Relaxed structures from a DFT study of an O vacancy holding one H in amorphous In-Ga-Zn oxide (In:Ga:Zn = 1:2:1)

They can include metastable forms and reference structures, such as a clean host or a free molecule. Learned potentials proposed many of the starting structures, and made any amorphous part.

A periodic cell (Ga36HIn18O98Zn18, charge +1), relaxed in r2SCAN:
171
Lattice="12.8631 0 0 0 12.8631 0 0 0 12.8631" pbc="T T T"
In 3.972 1.191 0.202
O 5.218 12.37 0.167
O 9.855 5.059 0.29
Ga 1.971 5.997 0.31
O 3.599 5.096 0.423
O 12.523 9.841 0.389
O 7.145 9.858 0.432
O 6.78 4.988 0.514
O 11.949 7.217 0.543
O 2.043 7.831 0.55
In 3.137 9.669 0.454
Zn 0.254 1.917 0.597
Ga 10.258 3.014 0.721
O 12.069 3.855 0.726
O 8.271 7.351 0.685
O 2.186 2.239 0.883
Ga 6.697 3.195 1.156
Ga 0.412 8.43 1.243
O 4.859 2.789 1.252
In 6.276 8.237 1.301
O 11.306 1.642 1.441
O 0.18 12.571 1.398
O 8.519 2.733 1.47
Ga 3.078 3.703 1.614
In 10.222 6.9 1.72
Ga 4.996 11.644 1.844
O 9.771 11.944 1.784
O 1.539 5.003 1.852
O 4.742 9.775 1.944
O 3.412 12.744 1.984
O 1.965 10.271 2.106
Ga 11.364 12.861 2.248
Ga 12.694 4.474 2.359
Ga 1.66 12.037 2.363
O 10.294 8.711 2.813
O 0.372 8.267 3.045
O 6.197 12.306 2.993
O 11.547 5.729 3.092
O 6.151 7.275 3.086
O 6.658 3.714 3.24
In 8.198 11.798 3.244
O 8.918 6.335 3.264
Zn 3.024 1.315 3.417
Zn 8.42 2.537 3.394
Zn 7.089 5.624 3.437
O 3.26 3.304 3.457
Zn 2.026 9.193 3.745
Ga 11.773 9.257 3.711
O 1.457 0.295 3.78
O 0.113 3.291 3.76
Zn 8.676 8.349 3.78
O 7.323 9.797 3.831
O 12.013 11.069 3.793
O 11.152 0.654 3.983
O 3.432 7.969 4.123
In 5.252 8.993 4.107
O 8.22 0.849 4.209
O 10.02 3.373 4.176
Ga 9.946 5.219 4.391
Ga 11.559 2.377 4.524
In 5.101 3.284 4.575
Zn 1.782 3.96 4.634
Zn 12.705 6.593 4.611
Zn 5.368 12.338 4.759
O 4.376 1.176 4.878
O 4.261 10.71 4.925
O 9.316 11.22 5.002
Ga 10.941 11.983 5.033
O 1.557 5.817 5.09
Zn 0.832 12.168 5.216
Ga 3.167 6.664 5.343
O 12.118 8.368 5.322
O 1.587 10.275 5.323
O 8.188 5.207 5.368
O 4.502 5.34 5.428
O 11.114 5.732 5.715
O 8.989 8.341 5.793
Ga 8.765 1.081 5.968
O 6.215 8.308 5.994
In 7.776 10.115 5.961
O 2.101 2.684 6.136
O 6.559 11.845 6.19
O 11.901 2.127 6.332
O 7.318 2.342 6.422
Ga 3.075 10.797 6.399
O 12.116 12.197 6.421
Ga 3.384 1.374 6.489
In 7.663 6.845 6.506
Zn 10.709 7.988 6.612
Zn 0.292 9.642 6.579
O 2.34 12.605 6.607
O 4.759 3.02 6.689
Zn 8.111 3.999 6.901
O 3.397 7.615 7.013
H 7.169 12.8 7.109
Ga 0.603 2.761 7.153
Ga 4.774 4.825 7.196
Ga 11.166 5.069 7.431
O 6.53 5.263 7.644
Ga 11.747 0.691 7.74
Ga 6.014 1.913 7.717
In 5.169 8.64 7.726
O 11.706 9.347 7.735
O 12.808 4.319 7.797
O 4.356 10.526 7.769
O 4.489 0.707 7.91
O 1.653 10.416 7.947
O 9.668 4.156 8.002
O 7.121 10.057 8.027
O 7.121 0.299 8.075
Ga 5.887 11.582 8.067
O 10.993 6.77 8.182
Ga 1.264 12.311 8.233
O 0.659 1.297 8.279
O 8.291 7.136 8.453
O 3.677 5.3 8.574
Ga 2.781 6.929 8.628
Zn 8.964 0.453 8.781
O 1.029 6.648 8.883
O 9.589 11.477 8.891
Zn 12.471 7.882 9.049
O 12.36 12.093 9.013
O 10.691 1.404 9.117
Ga 11.311 10.56 9.082
O 5.649 2.845 9.242
Ga 8.459 10.079 9.323
O 5.582 7.611 9.459
In 6.928 6.029 9.626
Ga 9.761 7.259 9.585
Ga 4.108 0.231 9.748
In 0.705 4.755 9.747
O 2.394 12.384 9.699
O 2.101 3.267 9.763
O 9.989 9.123 9.75
In 9.859 3.293 9.916
Zn 3.936 3.714 9.872
O 5.532 11.964 9.901
O 8.156 1.869 10.037
O 3.079 8.26 9.953
In 2.007 10.104 10.021
O 12.709 9.582 10.223
Zn 1.681 1.556 10.488
O 11.654 4.172 10.466
Ga 6.75 3.173 10.659
O 8.113 4.517 10.718
O 7.391 9.706 10.729
O 11.218 7.017 10.776
Zn 11.399 0.812 10.861
O 5.434 4.747 10.864
Ga 4.71 8.259 10.92
O 3.728 1.491 11.024
O 8.357 7.069 11.062
O 0.317 0.953 11.675
O 0.994 5.571 11.718
Ga 8.328 1.282 11.846
In 11.475 8.816 11.789
O 4.531 9.839 11.754
In 6.288 11.163 11.758
O 11.065 11.985 11.789
O 9.99 2.163 11.9
O 2.019 10.832 11.963
In 11.775 5.437 12.129
Ga 8.212 8.739 12.146
O 8.192 12.356 12.107
O 6.8 2.265 12.289
In 0.193 11.69 12.346
Ga 8.29 5.716 12.431
O 5.285 7.296 12.434
Ga 5.197 5.456 12.535
O 9.754 9.632 12.551
Ga 9.646 11.444 12.843

A periodic cell (Ga36HIn18O98Zn18, charge +1), relaxed in HSE06:
171
Lattice="12.8631 0 0 0 12.8631 0 0 0 12.8631" pbc="T T T"
In 3.987 1.186 0.2
O 5.232 12.37 0.168
O 9.846 5.067 0.283
Ga 1.966 5.992 0.312
O 3.595 5.095 0.417
In 3.118 9.665 0.446
O 7.126 9.844 0.418
O 12.528 9.827 0.373
O 6.772 4.997 0.499
O 11.92 7.221 0.548
Zn 0.253 1.941 0.571
O 2.031 7.826 0.552
Ga 10.242 3.035 0.706
O 12.056 3.873 0.721
O 8.275 7.357 0.685
O 2.197 2.234 0.864
Ga 6.698 3.205 1.135
O 4.868 2.787 1.234
Ga 0.395 8.416 1.237
In 6.254 8.236 1.28
O 11.301 1.671 1.422
O 0.161 12.561 1.413
O 8.51 2.76 1.476
Ga 3.077 3.694 1.599
In 10.212 6.899 1.735
O 1.534 4.987 1.842
Ga 5.001 11.637 1.837
O 9.765 11.955 1.79
O 4.735 9.774 1.928
O 3.419 12.744 1.966
O 1.978 10.287 2.093
Ga 11.342 0.042 2.223
Ga 12.686 4.476 2.354
Ga 1.663 12.046 2.354
O 10.316 8.697 2.834
O 0.385 8.277 3.035
O 6.205 12.287 2.987
O 11.544 5.725 3.094
O 6.15 7.294 3.064
O 6.635 3.73 3.256
O 8.922 6.335 3.278
In 8.201 11.816 3.257
Zn 3.043 1.294 3.417
Zn 8.4 2.557 3.401
O 3.262 3.291 3.44
Zn 7.085 5.64 3.437
Zn 2.045 9.191 3.724
Ga 11.795 9.234 3.736
O 1.48 0.27 3.788
O 0.098 3.291 3.752
Zn 8.694 8.364 3.796
O 7.33 9.802 3.849
O 12.04 11.033 3.87
O 11.163 0.648 3.972
O 3.453 7.974 4.135
In 5.269 8.993 4.105
O 8.22 0.862 4.213
O 10.013 3.374 4.184
Ga 9.942 5.216 4.407
Ga 11.549 2.377 4.525
In 5.078 3.298 4.57
Zn 1.78 3.94 4.62
Zn 12.702 6.556 4.633
Zn 5.386 12.338 4.76
O 4.382 1.18 4.884
O 4.282 10.707 4.911
O 9.311 11.236 4.999
Ga 10.941 11.984 5.035
O 1.571 5.802 5.075
Zn 0.82 12.115 5.197
Ga 3.169 6.659 5.334
O 12.142 8.331 5.334
O 1.617 10.247 5.329
O 8.195 5.23 5.39
O 4.499 5.338 5.422
O 11.119 5.705 5.726
O 8.992 8.354 5.812
Ga 8.757 1.068 5.977
O 6.217 8.298 6.002
In 7.781 10.125 5.961
O 2.104 2.683 6.142
O 6.569 11.846 6.202
O 11.9 2.135 6.328
Ga 3.095 10.802 6.379
O 12.109 12.219 6.42
Ga 3.375 1.363 6.483
O 7.339 2.336 6.469
In 7.672 6.86 6.52
Zn 10.719 7.992 6.622
Zn 0.331 9.596 6.587
O 2.344 12.59 6.599
O 4.778 3.033 6.673
Zn 8.108 4.012 6.915
O 3.386 7.594 7.016
Ga 0.6 2.757 7.148
H 7.16 12.818 7.145
Ga 4.783 4.83 7.186
Ga 11.17 5.061 7.445
O 6.524 5.286 7.647
Ga 11.758 0.694 7.741
Ga 6.002 1.918 7.724
In 5.147 8.619 7.709
O 11.726 9.338 7.732
O 4.376 10.511 7.737
O 12.808 4.305 7.818
O 4.466 0.739 7.918
O 9.679 4.145 8.009
O 7.151 10.055 8.02
O 1.663 10.409 7.953
O 7.096 0.294 8.102
Ga 5.91 11.549 8.068
O 10.984 6.762 8.191
Ga 1.267 12.301 8.221
O 0.669 1.291 8.263
O 8.292 7.113 8.461
O 3.681 5.301 8.561
Ga 2.769 6.917 8.63
Zn 8.976 0.463 8.747
O 1.026 6.629 8.908
O 9.607 11.485 8.902
O 12.37 12.085 9.001
O 10.707 1.406 9.121
Zn 12.456 7.859 9.073
Ga 11.321 10.557 9.062
O 5.65 2.86 9.244
Ga 8.471 10.098 9.326
O 5.579 7.635 9.454
In 6.915 6.046 9.627
Ga 9.751 7.266 9.589
Ga 4.102 0.204 9.734
O 9.987 9.123 9.73
O 2.388 12.372 9.688
O 2.101 3.277 9.825
In 0.696 4.739 9.768
In 9.864 3.293 9.914
Zn 3.938 3.732 9.858
O 3.068 8.262 9.944
O 5.514 11.93 9.889
O 8.167 1.885 10.024
In 1.973 10.093 10.018
O 12.692 9.573 10.222
Zn 1.708 1.536 10.504
O 11.638 4.196 10.473
Ga 6.763 3.194 10.645
O 8.113 4.538 10.705
O 7.408 9.736 10.732
O 11.199 7.034 10.788
Zn 11.405 0.803 10.861
O 5.44 4.769 10.856
Ga 4.691 8.265 10.912
O 3.732 1.441 11.032
O 8.338 7.084 11.065
O 0.322 0.943 11.679
O 0.973 5.579 11.729
Ga 8.324 1.288 11.822
In 11.46 8.829 11.789
O 4.521 9.832 11.765
In 6.276 11.157 11.755
O 11.072 11.998 11.822
O 9.978 2.173 11.896
O 1.993 10.813 11.951
In 11.763 5.454 12.131
Ga 8.209 8.747 12.146
O 8.188 12.369 12.11
O 6.814 2.286 12.271
Ga 8.286 5.732 12.428
O 5.265 7.298 12.427
In 0.19 11.689 12.368
Ga 5.189 5.461 12.527
O 9.746 9.65 12.54
Ga 9.637 11.457 12.844
